Relaxed structures: AgBiOTe

In AgBiOTe, every Ag atom was replaced by Na or Au. Each began in the structure of AgBiOTe, and the atoms and the lattice relaxed within its symmetry.

AgBiOTe (P4/nmm), relaxed in HISS+SOC:
{"group": "P4/nmm", "origin": 2, "cell": {"a": 4.08, "c": 10.066}, "sites": [["Ag", "2a", 0.25, 0.75, 0], ["Bi", "2c", 0.25, 0.25, 0.6166], ["O", "2b", 0.25, 0.75, 0.5], ["Te", "2c", 0.25, 0.25, 0.2038]]}

NaBiOTe (P4/nmm), unstable to distortion according to a learned potential, relaxed in r2SCAN:
{"group": "P4/nmm", "origin": 2, "cell": {"a": 4.197, "c": 10.246}, "sites": [["Bi", "2c", 0.25, 0.25, 0.6115], ["Na", "2a", 0.25, 0.75, 0], ["O", "2b", 0.25, 0.75, 0.5], ["Te", "2c", 0.25, 0.25, 0.2116]]}

NaBiOTe (P4/nmm), unstable to distortion according to a learned potential, relaxed in HISS+SOC:
{"group": "P4/nmm", "origin": 2, "cell": {"a": 4.163, "c": 10.243}, "sites": [["Bi", "2c", 0.25, 0.25, 0.6106], ["Na", "2a", 0.25, 0.75, 0], ["O", "2b", 0.25, 0.75, 0.5], ["Te", "2c", 0.25, 0.25, 0.2131]]}

NaBiOTe (P4/nmm), unstable to distortion according to a learned potential, relaxed in HSE06:
{"group": "P4/nmm", "origin": 2, "cell": {"a": 4.174, "c": 10.252}, "sites": [["Bi", "2c", 0.25, 0.25, 0.6111], ["Na", "2a", 0.25, 0.75, 0], ["O", "2b", 0.25, 0.75, 0.5], ["Te", "2c", 0.25, 0.25, 0.2127]]}

AuBiOTe (P4/nmm), unstable to distortion according to a learned potential, relaxed in PBEsol:
{"group": "P4/nmm", "origin": 2, "cell": {"a": 4.026, "c": 10.097}, "sites": [["Au", "2a", 0.25, 0.75, 0], ["Bi", "2c", 0.25, 0.25, 0.6214], ["O", "2b", 0.25, 0.75, 0.5], ["Te", "2c", 0.25, 0.25, 0.205]]}

AuBiOTe (P4/nmm), unstable to distortion according to a learned potential, relaxed in HISS+SOC:
{"group": "P4/nmm", "origin": 2, "cell": {"a": 4.037, "c": 10.149}, "sites": [["Au", "2a", 0.25, 0.75, 0], ["Bi", "2c", 0.25, 0.25, 0.6181], ["O", "2b", 0.25, 0.75, 0.5], ["Te", "2c", 0.25, 0.25, 0.2036]]}

AuBiOTe (P4/nmm), unstable to distortion according to a learned potential, relaxed in HSE06:
{"group": "P4/nmm", "origin": 2, "cell": {"a": 4.053, "c": 10.156}, "sites": [["Au", "2a", 0.25, 0.75, 0], ["Bi", "2c", 0.25, 0.25, 0.6186], ["O", "2b", 0.25, 0.75, 0.5], ["Te", "2c", 0.25, 0.25, 0.205]]}

AuBiOTe (P4/nmm), held on the lattice of AgBiOTe, relaxed in r2SCAN:
{"group": "P4/nmm", "origin": 2, "cell": {"a": 4.094, "c": 10.139}, "sites": [["Au", "2a", 0.25, 0.75, 0], ["Bi", "2c", 0.25, 0.25, 0.6184], ["O", "2b", 0.25, 0.75, 0.5], ["Te", "2c", 0.25, 0.25, 0.2047]]}

AuBiOTe (P4/nmm), held on the lattice of AgBiOTe, relaxed in PBEsol:
{"group": "P4/nmm", "origin": 2, "cell": {"a": 4.063, "c": 9.959}, "sites": [["Au", "2a", 0.25, 0.75, 0], ["Bi", "2c", 0.25, 0.25, 0.6213], ["O", "2b", 0.25, 0.75, 0.5], ["Te", "2c", 0.25, 0.25, 0.205]]}

AuBiOTe (P4/nmm), held on the lattice of AgBiOTe, relaxed in HISS+SOC:
{"group": "P4/nmm", "origin": 2, "cell": {"a": 4.08, "c": 10.069}, "sites": [["Au", "2a", 0.25, 0.75, 0], ["Bi", "2c", 0.25, 0.25, 0.6174], ["O", "2b", 0.25, 0.75, 0.5], ["Te", "2c", 0.25, 0.25, 0.2031]]}

AuBiOTe (P4/nmm), held on the lattice of AgBiOTe, relaxed in HSE06:
{"group": "P4/nmm", "origin": 2, "cell": {"a": 4.091, "c": 10.076}, "sites": [["Au", "2a", 0.25, 0.75, 0], ["Bi", "2c", 0.25, 0.25, 0.6181], ["O", "2b", 0.25, 0.75, 0.5], ["Te", "2c", 0.25, 0.25, 0.2047]]}
